Relaxed surfaces of Th3S2N2F2 (I-4m2)

Miller indices refer to the conventional cell with roughly a = 4.0 Å, c = 19.0 Å. A slab's termination, or an adsorbate's site, needn't be the most stable one. Unless it was free, the lattice is the bulk crystal's, which may come from another functional.

A (001) slab (4 F, 4 N, 4 S and 6 Th atoms), relaxed in r2SCAN+rVV10:
18
Lattice="3.9834 0 0 0 3.9834 0 0 0 33.1021" pbc="T T F"
S 0 0 7.74
Th 1.992 1.992 8.87
F 0 1.992 10.219
N 1.992 0 10.336
Th 0 0 11.704
N 0 1.992 13.075
F 1.992 0 13.199
Th 1.992 1.992 14.542
S 0 0 15.602
S 1.992 1.992 17.5
Th 0 0 18.56
F 1.992 0 19.903
N 0 1.992 20.027
Th 1.992 1.992 21.398
N 1.992 0 22.766
F 0 1.992 22.883
Th 0 0 24.232
S 1.992 1.992 25.362

A (001) slab (6 F, 6 N, 6 S and 9 Th atoms), relaxed in r2SCAN+rVV10 with the first 11 atoms held:
27
Lattice="3.9834 0 0 0 3.9834 0 0 0 42.7885" pbc="T T F"
S 0 0 15.606
S 1.992 1.992 17.496
Th 0 0 18.554
F 1.992 0 19.903
N 0 1.992 20.02
Th 1.992 1.992 21.394
N 1.992 0 22.768
F 0 1.992 22.885
Th 0 0 24.234
S 1.992 1.992 25.292
S 0 0 27.183
S 0 0 7.74
Th 1.992 1.992 8.87
F 0 1.992 10.219
N 1.992 0 10.336
Th 0 0 11.704
N 0 1.992 13.075
F 1.992 0 13.199
Th 1.992 1.992 14.542
Th 1.992 1.992 28.246
F 0 1.992 29.59
N 1.992 0 29.713
Th 0 0 31.084
N 0 1.992 32.453
F 1.992 0 32.57
Th 1.992 1.992 33.918
S 0 0 35.048
